Relaxed structures: Y2NiZnSi2

In Y2NiZnSi2, every Y atom was replaced by Sc, La or Lu. Each began in the structure of Y2NiZnSi2, and the atoms and the lattice relaxed within its symmetry.

Y2NiZnSi2 (Pmm2), relaxed in PBEsol:
{"group": "Pmm2", "cell": {"a": 3.968, "b": 3.991, "c": 6.966}, "sites": [["Ni", "1c", 0.5, 0, 0.3171], ["Si", "1c", 0.5, 0, 0.6408], ["Si", "1d", 0.5, 0.5, 0.1625], ["Y", "1a", 0, 0, 0.9976], ["Y", "1b", 0, 0.5, 0.479], ["Zn", "1d", 0.5, 0.5, 0.8222]]}

Y2NiZnSi2 (Pmm2), relaxed in r2SCAN+rVV10:
{"group": "Pmm2", "cell": {"a": 3.992, "b": 4.053, "c": 6.964}, "sites": [["Ni", "1b", 0, 0.5, 0.6832], ["Si", "1b", 0, 0.5, 0.3598], ["Si", "1d", 0.5, 0.5, 0.8367], ["Y", "1a", 0, 0, 0.0032], ["Y", "1c", 0.5, 0, 0.5201], ["Zn", "1d", 0.5, 0.5, 0.1779]]}

Sc2NiZnSi2 (Pmm2), unstable to distortion according to a learned potential, relaxed in PBEsol (doubtful: it relaxed to a cell whose proportions differ from the given one's by over 8%):
{"group": "Pmm2", "cell": {"a": 3.241, "b": 4.04, "c": 7.025}, "sites": [["Ni", "1c", 0.5, 0, 0.3192], ["Sc", "1a", 0, 0, 0.9976], ["Sc", "1b", 0, 0.5, 0.4767], ["Si", "1c", 0.5, 0, 0.6432], ["Si", "1d", 0.5, 0.5, 0.1612], ["Zn", "1d", 0.5, 0.5, 0.8214]]}

Sc2NiZnSi2 (Pmm2), unstable to distortion according to a learned potential, relaxed in r2SCAN+rVV10:
{"group": "Pmm2", "cell": {"a": 3.317, "b": 4.033, "c": 7.01}, "sites": [["Ni", "1c", 0.5, 0, 0.3189], ["Sc", "1a", 0, 0, 0.9981], ["Sc", "1b", 0, 0.5, 0.4764], ["Si", "1c", 0.5, 0, 0.643], ["Si", "1d", 0.5, 0.5, 0.1614], ["Zn", "1d", 0.5, 0.5, 0.8215]]}

La2NiZnSi2 (Pmm2), relaxed in PBEsol (doubtful: it relaxed to a cell whose proportions differ from the given one's by over 8%):
{"group": "Pmm2", "cell": {"a": 4.109, "b": 4.259, "c": 7.14}, "sites": [["La", "1a", 0, 0, 0.9994], ["La", "1c", 0.5, 0, 0.5219], ["Ni", "1b", 0, 0.5, 0.6828], ["Si", "1b", 0, 0.5, 0.3586], ["Si", "1d", 0.5, 0.5, 0.8394], ["Zn", "1d", 0.5, 0.5, 0.1787]]}

La2NiZnSi2 (Pmm2), relaxed in r2SCAN+rVV10:
{"group": "Pmm2", "cell": {"a": 4.134, "b": 4.32, "c": 7.181}, "sites": [["La", "1a", 0, 0, 0.0002], ["La", "1c", 0.5, 0, 0.5214], ["Ni", "1b", 0, 0.5, 0.6826], ["Si", "1b", 0, 0.5, 0.3585], ["Si", "1d", 0.5, 0.5, 0.8394], ["Zn", "1d", 0.5, 0.5, 0.1787]]}

Lu2NiZnSi2 (Pmm2), relaxed in PBEsol (doubtful: it relaxed to a cell whose proportions differ from the given one's by over 8%):
{"group": "Pmm2", "cell": {"a": 3.552, "b": 4.05, "c": 7.035}, "sites": [["Lu", "1a", 0, 0, 0.9991], ["Lu", "1b", 0, 0.5, 0.4766], ["Ni", "1c", 0.5, 0, 0.3182], ["Si", "1c", 0.5, 0, 0.6431], ["Si", "1d", 0.5, 0.5, 0.1608], ["Zn", "1d", 0.5, 0.5, 0.8214]]}

Lu2NiZnSi2 (Pmm2), relaxed in r2SCAN+rVV10:
{"group": "Pmm2", "cell": {"a": 3.673, "b": 4.03, "c": 6.993}, "sites": [["Lu", "1a", 0, 0, 0.0004], ["Lu", "1b", 0, 0.5, 0.476], ["Ni", "1c", 0.5, 0, 0.3176], ["Si", "1c", 0.5, 0, 0.6424], ["Si", "1d", 0.5, 0.5, 0.1612], ["Zn", "1d", 0.5, 0.5, 0.8216]]}

La2NiZnSi2 (Pmm2), held on the lattice of Y2NiZnSi2, relaxed in r2SCAN:
{"group": "Pmm2", "cell": {"a": 3.999, "b": 4.074, "c": 6.977}, "sites": [["La", "1a", 0, 0, 0.0011], ["La", "1c", 0.5, 0, 0.5231], ["Ni", "1b", 0, 0.5, 0.6809], ["Si", "1b", 0, 0.5, 0.3549], ["Si", "1d", 0.5, 0.5, 0.8419], ["Zn", "1d", 0.5, 0.5, 0.1789]]}

La2NiZnSi2 (Pmm2), held on the lattice of Y2NiZnSi2, relaxed in PBEsol:
{"group": "Pmm2", "cell": {"a": 3.968, "b": 3.991, "c": 6.966}, "sites": [["La", "1a", 0, 0, 0.9991], ["La", "1b", 0, 0.5, 0.4759], ["Ni", "1c", 0.5, 0, 0.3197], ["Si", "1c", 0.5, 0, 0.6458], ["Si", "1d", 0.5, 0.5, 0.1578], ["Zn", "1d", 0.5, 0.5, 0.821]]}

La2NiZnSi2 (Pmm2), held on the lattice of Y2NiZnSi2, relaxed in r2SCAN+rVV10:
{"group": "Pmm2", "cell": {"a": 3.992, "b": 4.053, "c": 6.964}, "sites": [["La", "1a", 0, 0, 0.0011], ["La", "1c", 0.5, 0, 0.5233], ["Ni", "1b", 0, 0.5, 0.6808], ["Si", "1b", 0, 0.5, 0.3547], ["Si", "1d", 0.5, 0.5, 0.842], ["Zn", "1d", 0.5, 0.5, 0.1789]]}
